Relaxed structures from a DFT study of SiMe4 adsorbed on α-cristobalite SiO2(101) with 2.4 OSiMe3 and 2.4 OH per nm²

They can include metastable forms and reference structures, such as a clean host or a free molecule. Learned potentials proposed many of the starting structures, and made any amorphous part.

A slab (C16H60O64Si37), relaxed in r2SCAN+rVV10 with the first 40 atoms held:
177
Lattice="12.8567 0 0 -2.0524 12.6918 0 0 0 33" pbc="T T F"
H 7.08 2.814 5
H 3.353 5.987 5
H -0.375 9.16 5
H 8.755 12.333 5
H 1.73 0.184 5.474
H 10.859 3.357 5.474
H 7.132 6.53 5.474
H 3.405 9.703 5.474
O 5.86 1.102 6.332
O 2.133 4.275 6.332
O 11.262 7.448 6.332
O 7.535 10.621 6.332
Si 6.589 2.542 6.355
Si 2.862 5.715 6.355
Si -0.866 8.888 6.355
Si 8.264 12.061 6.355
Si 2.254 0.294 6.843
O 9.267 0.518 6.773
Si 11.383 3.467 6.843
O 5.539 3.691 6.773
Si 7.656 6.64 6.843
O 1.812 6.864 6.773
Si 3.929 9.813 6.843
O 10.941 10.037 6.773
O 0 2.816 6.898
O 9.129 5.989 6.898
O 5.402 9.162 6.898
O 1.675 12.335 6.898
Si 5.232 0.017 7.345
O 2.383 1.84 7.29
Si 1.505 3.19 7.345
O 11.512 5.013 7.29
Si 10.634 6.363 7.345
O 7.785 8.186 7.29
Si 6.907 9.536 7.345
O 4.058 11.358 7.29
O 7.806 2.577 7.414
O 4.078 5.75 7.414
O 0.351 8.923 7.414
O 9.48 12.096 7.414
Si 9.104 1.723 7.831
Si 5.377 4.892 7.847
Si 1.648 8.068 7.841
O 10.411 2.671 7.866
O 6.681 5.845 7.866
O 2.957 9.015 7.866
Si 10.777 11.234 7.856
O -0.774 12.189 7.865
O 5.279 0.631 8.837
O 1.53 3.799 8.849
O 10.683 7.001 8.828
O 6.928 10.15 8.849
O 8.875 1.122 9.303
O 5.186 4.298 9.336
O 1.424 7.489 9.327
O 10.582 10.645 9.349
O 9.583 5.075 10.197
O 2.09 11.42 10.246
Si 4.82 0.195 10.319
O 0.473 1.892 10.296
Si 10.232 6.554 10.311
O 5.837 8.239 10.255
Si 6.486 9.717 10.343
Si 1.11 3.376 10.352
O 11.085 0.572 10.653
Si 9.592 1.167 10.743
O 3.606 6.932 10.7
O 7.363 3.775 10.77
Si 5.852 4.337 10.809
Si 2.112 7.534 10.784
O -0.131 10.097 10.81
Si -1.639 10.673 10.84
O 3.717 1.241 10.859
O 0.006 4.397 10.947
O 9.12 7.579 10.873
O 5.383 10.736 10.947
O 6.085 0.24 11.317
Si 12.537 0.89 11.294
O 9.689 2.68 11.313
O 2.387 3.438 11.339
Si 8.876 4.074 11.257
O 11.497 6.593 11.308
Si 5.08 7.239 11.28
Si 1.37 10.431 11.315
O 5.899 5.851 11.389
O 2.196 9.041 11.376
O 7.742 9.75 11.354
O -1.569 12.187 11.416
O 8.706 0.259 11.725
Si 3.621 2.52 11.843
O 4.974 3.404 11.786
O 1.24 6.617 11.773
O 10.319 9.754 11.816
Si 5.299 12.081 11.849
Si -0.108 5.731 11.86
Si 8.979 8.848 11.873
O 12.429 1.511 12.788
O 8.963 4.686 12.755
O 5.042 7.854 12.783
O 1.414 11.066 12.808
H 12.071 2.399 12.887
H 8.476 5.493 12.945
H 4.627 8.713 12.911
H 1.071 11.956 12.938
O 3.385 1.979 13.338
O -0.316 5.338 13.403
O 8.721 8.306 13.358
O 5.136 11.739 13.412
H 7.656 2.205 13.546
H -0.11 8.424 13.621
H 5.983 1.782 13.909
H 11.046 8.065 13.926
H 6.625 6.068 13.984
H 9.911 0.471 14.076
H 3.763 4.968 14.14
H 6.418 9.882 14.205
C 7.001 1.761 14.301
C -0.81 8.004 14.35
H 0.917 3.547 14.433
H 5.189 4.059 14.638
Si 7.567 0.031 14.713
H 2.129 6.796 14.711
Si -0.284 6.274 14.788
C 7.264 6.288 14.842
Si 7.954 8.018 14.802
Si 3.186 2.653 14.851
C 4.141 4.252 14.874
H 8.022 5.509 14.942
C 9.411 0.098 14.972
H 10.539 10.918 15.041
H 0.864 1.9 15.062
C 6.59 9.25 15.076
H 10.296 12.66 15.083
H 7.044 2.41 15.181
C 1.369 2.863 15.152
H -0.776 8.651 15.23
H 7.802 11.828 15.228
H -0.933 11.988 15.165
H 5.649 8.748 15.31
C 1.442 6.413 15.47
C 10.891 11.845 15.501
H 10.451 5.266 15.572
H 6.621 6.216 15.725
H 9.639 0.795 15.785
H 1.839 5.473 15.846
H 4.101 4.735 15.854
H 6.84 9.902 15.914
H 3.585 11.801 15.947
H 3.419 0.48 16.022
H 4.953 1.353 16.005
C 11.462 5.364 15.974
C 3.876 1.469 16.105
H 11.854 4.355 16.12
H 9.979 7.45 16.138
H 9.667 9.183 16.144
H 1.187 3.247 16.158
C 9.194 8.201 16.173
C 4.631 12.005 16.184
H 1.436 7.13 16.296
H 5.089 11.067 16.497
H 11.403 5.845 16.953
H 4.656 12.69 17.035
H 3.677 1.841 17.114
H 8.682 8.108 17.136
Si 10.824 11.794 17.374
H 0.105 10.544 17.605
H 8.609 10.628 17.594
H -0.037 1.557 17.748
H -1.269 9.438 17.661
H 1.626 0.97 17.772
H 8.44 12.371 17.791
C -0.913 10.419 17.986
C 9.082 11.517 18.015
C 0.606 0.736 18.079
H -0.859 10.406 19.077
H 9.1 11.395 19.102
H 0.582 0.716 19.172

A slab (C16H60O64Si37), relaxed in r2SCAN+rVV10 with the first 40 atoms held:
177
Lattice="12.8567 0 0 -2.0524 12.6918 0 0 0 33" pbc="T T F"
H 7.08 2.814 5
H 3.353 5.987 5
H -0.375 9.16 5
H 8.755 12.333 5
H 1.73 0.184 5.474
H 10.859 3.357 5.474
H 7.132 6.53 5.474
H 3.405 9.703 5.474
O 5.86 1.102 6.332
O 2.133 4.275 6.332
O 11.262 7.448 6.332
O 7.535 10.621 6.332
Si 6.589 2.542 6.355
Si 2.862 5.715 6.355
Si -0.866 8.888 6.355
Si 8.264 12.061 6.355
Si 2.254 0.294 6.843
O 9.267 0.518 6.773
Si 11.383 3.467 6.843
O 5.539 3.691 6.773
Si 7.656 6.64 6.843
O 1.812 6.864 6.773
Si 3.929 9.813 6.843
O 10.941 10.037 6.773
O 0 2.816 6.898
O 9.129 5.989 6.898
O 5.402 9.162 6.898
O 1.675 12.335 6.898
Si 5.232 0.017 7.345
O 2.383 1.84 7.29
Si 1.505 3.19 7.345
O 11.512 5.013 7.29
Si 10.634 6.363 7.345
O 7.785 8.186 7.29
Si 6.907 9.536 7.345
O 4.058 11.358 7.29
O 7.806 2.577 7.414
O 4.078 5.75 7.414
O 0.351 8.923 7.414
O 9.48 12.096 7.414
Si 9.104 1.724 7.831
Si 5.377 4.891 7.848
Si 1.647 8.068 7.841
O 10.411 2.671 7.866
O 6.681 5.845 7.866
O 2.957 9.014 7.866
Si 10.777 11.234 7.856
O -0.774 12.189 7.865
O 5.28 0.631 8.835
O 1.534 3.799 8.848
O 10.684 6.997 8.829
O 6.924 10.149 8.851
O 8.871 1.124 9.302
O 5.187 4.298 9.337
O 1.419 7.489 9.327
O 10.582 10.644 9.348
O 9.579 5.074 10.2
O 2.091 11.421 10.248
Si 4.82 0.197 10.318
O 0.47 1.891 10.291
Si 1.108 3.375 10.348
Si 10.23 6.552 10.311
O 5.832 8.241 10.256
Si 6.484 9.717 10.346
O 11.082 0.572 10.644
Si 9.59 1.168 10.74
O 3.599 6.932 10.696
O 7.358 3.777 10.781
Si 5.846 4.338 10.813
Si 2.106 7.534 10.785
O -0.131 10.1 10.809
Si -1.64 10.673 10.839
O 3.718 1.245 10.852
O 0.003 4.4 10.932
O 9.118 7.579 10.868
O 5.383 10.735 10.96
O 6.085 0.243 11.315
Si 12.533 0.89 11.287
O 9.686 2.679 11.314
O 2.38 3.436 11.342
Si 8.873 4.074 11.263
O 11.493 6.591 11.312
Si 5.072 7.242 11.279
Si 1.369 10.433 11.316
O 5.892 5.854 11.39
O 2.193 9.04 11.377
O 7.742 9.746 11.355
O -1.573 12.188 11.415
O 8.707 0.259 11.723
Si 3.616 2.519 11.842
O 4.965 3.409 11.79
O 1.234 6.617 11.775
O 10.32 9.751 11.815
Si -0.111 5.726 11.856
Si 8.981 8.845 11.871
Si 5.298 12.085 11.853
O 12.418 1.512 12.781
O 8.965 4.684 12.762
O 5.026 7.859 12.781
O 1.414 11.067 12.809
H 12.062 2.401 12.879
H 4.597 8.711 12.906
H 1.083 11.962 12.938
H 8.475 5.489 12.956
O 3.378 1.964 13.332
O -0.316 5.31 13.393
O 8.729 8.296 13.356
O 5.134 11.76 13.42
H 7.597 2.237 13.533
H -0.127 8.381 13.681
H 5.94 1.78 13.922
H 6.579 6.091 13.898
H 11.022 8.022 13.945
H 9.892 0.605 14.047
H 6.406 9.865 14.143
H 3.723 4.936 14.201
C 6.963 1.782 14.299
H 0.892 3.5 14.422
C -0.843 7.948 14.388
Si 7.573 0.067 14.708
H 5.154 4.03 14.69
Si -0.329 6.209 14.801
C 7.18 6.301 14.784
H 2.083 6.742 14.806
Si 7.929 8.008 14.782
C 9.419 0.178 14.934
Si 3.156 2.605 14.855
C 4.102 4.208 14.923
H 7.912 5.502 14.926
H 0.832 1.843 15.026
C 6.621 9.298 15.048
H 10.477 10.823 15.026
H 10.27 12.571 15.024
C 1.335 2.805 15.136
H -0.975 11.868 15.141
H 7.841 11.911 15.137
H 7.005 2.433 15.176
H -0.824 8.578 15.281
H 5.685 8.847 15.385
H 10.39 5.167 15.483
C 1.376 6.338 15.536
C 10.843 11.754 15.468
H 6.494 6.249 15.635
H 9.643 0.843 15.774
H 6.945 10.006 15.812
H 4.049 4.669 15.912
C 11.386 5.258 15.923
H 1.769 5.391 15.901
H 3.372 0.404 15.972
H 4.908 1.274 15.995
H 11.781 4.245 16.044
H 3.653 11.771 15.991
C 3.83 1.39 16.088
H 1.139 3.174 16.146
H 9.899 7.32 16.139
C 9.149 8.107 16.18
H 9.667 9.066 16.19
C 4.689 12.036 16.208
H 1.343 7.035 16.378
H 5.2 11.133 16.543
H 11.293 5.701 16.916
H 6.741 0.054 17.038
H 3.622 1.733 17.105
H 8.613 8.008 17.129
Si 10.753 11.751 17.341
H 8.586 10.508 17.596
H 0.065 10.567 17.634
H 1.493 0.986 17.697
H -0.187 1.518 17.657
H -1.279 9.425 17.696
H 8.339 12.251 17.695
C 0.481 0.727 18.009
C -0.955 10.423 18.002
C 9.013 11.438 17.973
H 0.455 0.733 19.102
H -0.918 10.436 19.094
H 9.021 11.376 19.064

A slab (C16H60O64Si37), relaxed in r2SCAN+rVV10 with the first 40 atoms held:
177
Lattice="12.8567 0 0 -2.0524 12.6918 0 0 0 33" pbc="T T F"
H 7.08 2.814 5
H 3.353 5.987 5
H -0.375 9.16 5
H 8.755 12.333 5
H 1.73 0.184 5.474
H 10.859 3.357 5.474
H 7.132 6.53 5.474
H 3.405 9.703 5.474
O 5.86 1.102 6.332
O 2.133 4.275 6.332
O 11.262 7.448 6.332
O 7.535 10.621 6.332
Si 6.589 2.542 6.355
Si 2.862 5.715 6.355
Si -0.866 8.888 6.355
Si 8.264 12.061 6.355
Si 2.254 0.294 6.843
O 9.267 0.518 6.773
Si 11.383 3.467 6.843
O 5.539 3.691 6.773
Si 7.656 6.64 6.843
O 1.812 6.864 6.773
Si 3.929 9.813 6.843
O 10.941 10.037 6.773
O 0 2.816 6.898
O 9.129 5.989 6.898
O 5.402 9.162 6.898
O 1.675 12.335 6.898
Si 5.232 0.017 7.345
O 2.383 1.84 7.29
Si 1.505 3.19 7.345
O 11.512 5.013 7.29
Si 10.634 6.363 7.345
O 7.785 8.186 7.29
Si 6.907 9.536 7.345
O 4.058 11.358 7.29
O 7.806 2.577 7.414
O 4.078 5.75 7.414
O 0.351 8.923 7.414
O 9.48 12.096 7.414
Si 9.105 1.724 7.831
Si 5.377 4.892 7.845
Si 1.647 8.067 7.841
O 10.411 2.672 7.865
O 6.681 5.846 7.865
O 2.957 9.014 7.866
Si 10.777 11.234 7.855
O -0.774 12.188 7.866
O 5.264 0.635 8.837
O 1.546 3.798 8.848
O 10.684 7.002 8.831
O 6.908 10.154 8.847
O 8.891 1.121 9.305
O 5.192 4.292 9.33
O 1.425 7.48 9.326
O 10.583 10.638 9.346
O 9.651 5.04 10.189
O 2.162 11.373 10.243
Si 4.861 0.162 10.326
O 0.552 1.847 10.283
Si 10.279 6.526 10.32
O 5.896 8.206 10.265
Si 6.518 9.696 10.349
Si 1.166 3.34 10.351
O 11.135 0.584 10.618
O 3.639 6.925 10.647
Si 9.632 1.15 10.733
O 7.404 3.78 10.721
Si 5.885 4.312 10.789
Si 2.139 7.502 10.772
O -0.096 10.087 10.751
Si -1.608 10.648 10.823
O 3.749 1.162 10.935
O 9.166 7.519 10.936
O 0.052 4.333 10.972
O 5.42 10.681 11.017
Si 8.909 4.058 11.243
O 6.161 0.225 11.275
Si 12.585 0.868 11.278
O 9.704 2.655 11.329
O 2.458 3.404 11.317
O 11.568 6.554 11.288
Si 5.102 7.211 11.268
O 7.817 9.743 11.298
Si 1.397 10.399 11.293
O 5.908 5.817 11.396
O 2.206 9 11.386
O -1.544 12.154 11.419
O 8.781 0.203 11.708
O 5.045 3.339 11.757
O 1.303 6.554 11.765
O 10.379 9.708 11.807
Si 3.676 2.486 11.86
Si -0.055 5.682 11.861
Si 9.019 8.834 11.877
Si 5.35 12.066 11.86
O 8.972 4.687 12.736
O 12.481 1.493 12.771
O 5.027 7.821 12.77
O 1.405 11.037 12.784
H 12.117 2.378 12.871
H 8.452 5.476 12.917
H 4.6 8.675 12.888
H 1.026 11.913 12.908
O 3.444 2.027 13.384
H 7.846 2.23 13.415
O -0.271 5.289 13.404
O 8.704 8.369 13.376
O 5.163 11.811 13.435
H -0.159 8.354 13.619
H 3.427 5.122 13.788
H 10.987 7.97 13.835
H 6.176 1.947 13.909
H 6.666 6.09 13.963
H 10.064 0.534 14.126
C 7.216 1.871 14.232
H 6.294 9.868 14.168
H 4.994 4.453 14.253
C -0.892 7.924 14.31
H 0.861 3.473 14.472
C 3.952 4.556 14.563
Si 7.681 0.125 14.693
Si 3.228 2.859 14.817
Si -0.381 6.207 14.795
C 7.286 6.321 14.833
Si 7.91 8.075 14.803
H 11.052 10.594 14.768
H -1.315 12.279 14.76
C 9.528 0.04 14.938
H 8.073 5.571 14.931
H 2.005 6.829 14.984
C 6.487 9.249 15.043
H 7.839 11.705 14.994
H 1.008 1.836 15.101
H 7.365 2.558 15.07
C 1.406 2.849 15.182
H -0.919 8.57 15.188
H 5.568 8.705 15.271
H 10.292 5.213 15.382
C -1.696 11.477 15.401
H 3.934 5.153 15.476
H 1.523 11.503 15.48
C 1.261 6.383 15.65
H 6.636 6.212 15.706
H 1.167 9.811 15.724
H 10.164 11.785 15.726
H 9.806 0.541 15.87
C 11.266 5.29 15.87
H 6.697 9.918 15.879
H 11.63 4.273 16.035
H 1.663 5.448 16.034
H 3.645 12.209 16.016
H 5.223 2.058 16.058
C 4.143 1.994 16.183
H 1.196 3.213 16.19
H 9.937 7.635 16.186
C 9.103 8.334 16.201
H 9.51 9.347 16.186
C 1.167 10.785 16.221
C 4.718 12.232 16.202
H 3.872 0.94 16.261
H 1.132 7.065 16.497
H 5.023 11.226 16.492
H 11.131 5.759 16.847
Si -0.544 11.205 16.855
H 6.949 0.208 17.049
H 1.898 10.745 17.033
H 3.889 2.463 17.139
H 8.577 8.205 17.152
H 1.729 0.966 17.307
H -1.091 8.837 17.491
C 1.524 0.073 17.898
C -1.098 9.811 17.984
H 0.55 0.213 18.374
H 10.751 9.975 18.372
H 2.274 0.018 18.691
H -0.421 9.751 18.841

A slab (C16H60O64Si37), relaxed in r2SCAN+rVV10 with the first 40 atoms held:
177
Lattice="12.8567 0 0 -2.0524 12.6918 0 0 0 33" pbc="T T F"
H 7.08 2.814 5
H 3.353 5.987 5
H -0.375 9.16 5
H 8.755 12.333 5
H 1.73 0.184 5.474
H 10.859 3.357 5.474
H 7.132 6.53 5.474
H 3.405 9.703 5.474
O 5.86 1.102 6.332
O 2.133 4.275 6.332
O 11.262 7.448 6.332
O 7.535 10.621 6.332
Si 6.589 2.542 6.355
Si 2.862 5.715 6.355
Si -0.866 8.888 6.355
Si 8.264 12.061 6.355
Si 2.254 0.294 6.843
O 9.267 0.518 6.773
Si 11.383 3.467 6.843
O 5.539 3.691 6.773
Si 7.656 6.64 6.843
O 1.812 6.864 6.773
Si 3.929 9.813 6.843
O 10.941 10.037 6.773
O 0 2.816 6.898
O 9.129 5.989 6.898
O 5.402 9.162 6.898
O 1.675 12.335 6.898
Si 5.232 0.017 7.345
O 2.383 1.84 7.29
Si 1.505 3.19 7.345
O 11.512 5.013 7.29
Si 10.634 6.363 7.345
O 7.785 8.186 7.29
Si 6.907 9.536 7.345
O 4.058 11.358 7.29
O 7.806 2.577 7.414
O 4.078 5.75 7.414
O 0.351 8.923 7.414
O 9.48 12.096 7.414
Si 9.102 1.721 7.843
Si 1.65 8.07 7.832
Si 10.779 11.238 7.846
O 10.411 2.668 7.866
Si 5.376 4.889 7.853
O 6.681 5.842 7.865
O 2.957 9.017 7.865
O -0.773 12.191 7.866
O 5.283 0.653 8.83
O 10.679 6.974 8.838
O 6.958 10.15 8.843
O 1.502 3.797 8.855
O 8.878 1.14 9.329
O 5.177 4.297 9.344
O 1.43 7.475 9.308
O 10.585 10.645 9.334
O 2.128 11.417 10.191
Si 4.839 0.199 10.313
O 0.443 1.892 10.299
O 9.589 5.046 10.256
Si 10.238 6.526 10.323
O 5.906 8.211 10.251
Si 6.532 9.698 10.334
Si 1.089 3.373 10.362
O 11.062 0.579 10.694
O 3.647 6.933 10.651
Si 2.152 7.521 10.746
Si 9.563 1.166 10.788
O 7.341 3.751 10.77
Si 5.833 4.324 10.824
O -0.09 10.116 10.756
Si -1.602 10.674 10.804
O 3.737 1.226 10.891
O 9.123 7.555 10.872
O 5.41 10.707 10.909
O -0.003 4.385 11.003
O 6.109 0.213 11.305
Si 12.529 0.879 11.3
O 2.374 3.416 11.335
Si 8.833 4.069 11.31
O 11.51 6.594 11.31
Si 5.11 7.235 11.272
O 2.237 9.033 11.323
O 7.796 9.758 11.337
Si 1.417 10.423 11.254
O 9.636 2.666 11.401
O 5.902 5.836 11.405
O -1.556 12.183 11.398
O 1.277 6.604 11.727
O 8.702 0.225 11.767
O 4.949 3.402 11.809
Si 9.033 8.845 11.843
O 10.385 9.728 11.773
Si 5.302 12.026 11.841
Si 3.601 2.511 11.87
Si -0.088 5.753 11.873
O 1.482 11.053 12.747
O 12.463 1.465 12.813
O 8.844 4.709 12.801
O 5.036 7.878 12.759
H 8.492 5.597 12.923
H 4.683 8.768 12.858
H 0.956 11.838 12.931
H 11.982 2.285 12.964
O 8.809 8.32 13.345
O 3.334 2 13.363
O 5.094 11.573 13.369
O -0.257 5.484 13.451
H 0.298 8.634 13.461
H 7.327 1.923 13.557
H 5.617 1.569 13.805
H -1.33 8.241 14.015
H 8.986 11.347 14.021
H 0.89 3.459 14.107
H -0.823 12.529 14.088
H 2.603 7.265 14.209
C 6.599 1.523 14.27
H 2.56 5.514 14.331
C -0.274 8.217 14.292
H 6.253 9.723 14.521
H 10.485 10.557 14.517
Si 0.291 6.482 14.684
Si 2.586 1.783 14.826
C 2.161 6.435 14.764
Si 8.607 9.024 14.843
C 9.431 10.692 14.775
Si 5.022 12.487 14.767
C 1.905 0.051 14.92
H 9.495 0.279 14.923
C 1.219 3.018 15.046
H 0.618 11.967 14.975
H 6.591 2.195 15.129
H 6.365 8.055 15.07
H -0.129 8.886 15.146
H 9.05 2.755 15.16
C 6.785 9.056 15.199
H 9.973 4.224 15.386
H 6.464 4.439 15.43
H 2.81 11.566 15.376
H 0.346 2.556 15.516
C 6.683 12.564 15.595
H 1.558 3.829 15.691
H 9.386 11.215 15.733
H 7.342 5.914 15.798
H 2.517 6.498 15.797
H 9.345 6.891 15.833
C 3.793 11.604 15.849
H -0.748 12.66 15.831
C 9.501 3.396 15.92
H 7.024 11.593 15.947
H 4.126 10.573 15.996
H 4.302 3.038 16.093
C 9.449 7.944 16.102
H 4.612 1.302 16.203
C 3.829 2.057 16.184
C 6.918 5.013 16.243
H 11.301 5.866 16.209
H 10.512 8.161 16.193
H 6.586 9.375 16.226
C -0.47 5.892 16.276
H 10.289 2.826 16.419
H 8.673 0.54 16.458
H -0.132 4.896 16.559
H 3.691 12.064 16.834
H 6.117 5.329 16.918
H 3.313 2.028 17.149
Si 8.222 4.009 17.144
H -0.207 6.579 17.085
H 8.992 8.076 17.086
H 6.809 1.942 17.355
C 7.388 2.577 18.028
H 9.652 5.858 18.037
H 8.121 1.945 18.537
C 9.062 5.045 18.462
H 6.698 2.955 18.787
H 9.738 4.426 19.058
H 8.331 5.485 19.145

A slab (C12H48O64Si36), relaxed in r2SCAN+rVV10 with the first 40 atoms held:
160
Lattice="12.8567 0 0 -2.0524 12.6918 0 0 0 29" pbc="T T F"
H 7.08 2.814 5
H 3.353 5.987 5
H -0.375 9.16 5
H 8.755 12.333 5
H 1.73 0.184 5.474
H 10.859 3.357 5.474
H 7.132 6.53 5.474
H 3.405 9.703 5.474
O 5.86 1.102 6.332
O 2.133 4.275 6.332
O 11.262 7.448 6.332
O 7.535 10.621 6.332
Si 6.589 2.542 6.355
Si 2.862 5.715 6.355
Si -0.866 8.888 6.355
Si 8.264 12.061 6.355
Si 2.254 0.294 6.843
O 9.267 0.518 6.773
Si 11.383 3.467 6.843
O 5.539 3.691 6.773
Si 7.656 6.64 6.843
O 1.812 6.864 6.773
Si 3.929 9.813 6.843
O 10.941 10.037 6.773
O 0 2.816 6.898
O 9.129 5.989 6.898
O 5.402 9.162 6.898
O 1.675 12.335 6.898
Si 5.232 0.017 7.345
O 2.383 1.84 7.29
Si 1.505 3.19 7.345
O 11.512 5.013 7.29
Si 10.634 6.363 7.345
O 7.785 8.186 7.29
Si 6.907 9.536 7.345
O 4.058 11.358 7.29
O 7.806 2.577 7.414
O 4.078 5.75 7.414
O 0.351 8.923 7.414
O 9.48 12.096 7.414
Si 9.104 1.722 7.834
Si 5.376 4.891 7.847
Si 1.649 8.069 7.84
O 10.411 2.671 7.866
O 6.681 5.845 7.866
O 2.957 9.015 7.865
Si 10.778 11.235 7.854
O -0.774 12.19 7.865
O 5.28 0.634 8.836
O 1.523 3.801 8.85
O 10.676 7.001 8.828
O 6.933 10.15 8.847
O 8.879 1.123 9.309
O 5.18 4.295 9.334
O 1.43 7.486 9.325
O 10.586 10.639 9.344
O 9.602 5.068 10.213
O 2.118 11.408 10.239
Si 4.837 0.187 10.321
O 0.486 1.886 10.298
Si 10.245 6.55 10.316
O 5.87 8.227 10.261
Si 6.505 9.711 10.342
Si 1.12 3.371 10.356
O 11.092 0.576 10.649
Si 9.597 1.163 10.75
O 7.371 3.764 10.737
O 3.629 6.934 10.678
Si 5.86 4.324 10.801
Si 2.133 7.526 10.775
O -0.112 10.097 10.79
Si -1.622 10.668 10.829
O 3.73 1.219 10.88
O 9.134 7.566 10.896
O 5.397 10.724 10.944
O 0.018 4.379 10.979
O 6.108 0.235 11.311
Si 12.547 0.882 11.29
O 9.685 2.673 11.329
O 2.41 3.431 11.326
Si 8.872 4.067 11.258
O 11.527 6.596 11.29
Si 5.101 7.227 11.276
O 7.769 9.756 11.341
Si 1.387 10.424 11.304
O 5.912 5.834 11.388
O 2.206 9.03 11.375
O -1.557 12.181 11.406
O 8.724 0.245 11.736
Si 3.635 2.511 11.847
O 4.994 3.385 11.783
O 1.273 6.596 11.762
O 10.343 9.746 11.808
Si 5.314 12.067 11.849
Si -0.089 5.733 11.863
Si 8.997 8.852 11.875
O 12.442 1.488 12.791
O 8.915 4.678 12.759
O 5.05 7.832 12.781
O 1.427 11.061 12.796
H 12.064 2.365 12.903
H 8.461 5.51 12.923
H 4.665 8.704 12.909
H 1.079 11.949 12.925
O 3.387 1.99 13.347
O -0.311 5.391 13.418
O 8.727 8.335 13.365
O 5.138 11.701 13.404
H -0.001 8.473 13.467
H 7.649 2.15 13.623
H 11.159 8.186 13.853
H 5.966 1.738 13.954
H 3.837 4.958 14.172
C -0.684 8.114 14.243
H 9.889 0.386 14.27
H 6.816 6.066 14.341
H 6.4 9.887 14.305
C 6.978 1.699 14.359
H 0.909 3.593 14.404
H 2.228 6.799 14.594
H 5.22 3.998 14.692
Si 5.453 12.645 14.749
Si -0.205 6.391 14.754
Si 3.169 2.66 14.859
C 4.175 4.228 14.911
Si 8.069 8.126 14.872
H 0.833 1.95 15.037
H 8.388 5.622 15.046
C 1.35 2.907 15.128
C 7.571 6.343 15.084
H -0.597 8.807 15.084
C 6.547 9.168 15.111
C 7.28 12.67 15.118
H 5.654 8.544 15.165
H 7.014 2.329 15.252
H 7.691 11.687 15.348
C 1.543 6.48 15.384
H 10.502 5.582 15.674
H 1.903 5.535 15.785
H 3.419 11.78 15.834
H 4.134 4.709 15.891
H 3.336 0.456 15.967
H 9.524 0.628 15.977
C 11.535 5.619 16.024
H 6.629 9.726 16.045
H 9.66 9.667 15.964
H 4.854 1.343 16.13
C 3.771 1.446 16.129
H 1.16 3.3 16.13
H 7.091 6.239 16.062
H 10.215 8.002 16.145
C 9.332 8.638 16.139
C 4.463 11.893 16.132
H 11.854 4.592 16.215
H 1.595 7.225 16.183
H 4.841 10.903 16.388
H 11.555 6.158 16.974
H 4.493 12.509 17.033
H 3.466 1.776 17.126
H 8.881 8.598 17.134
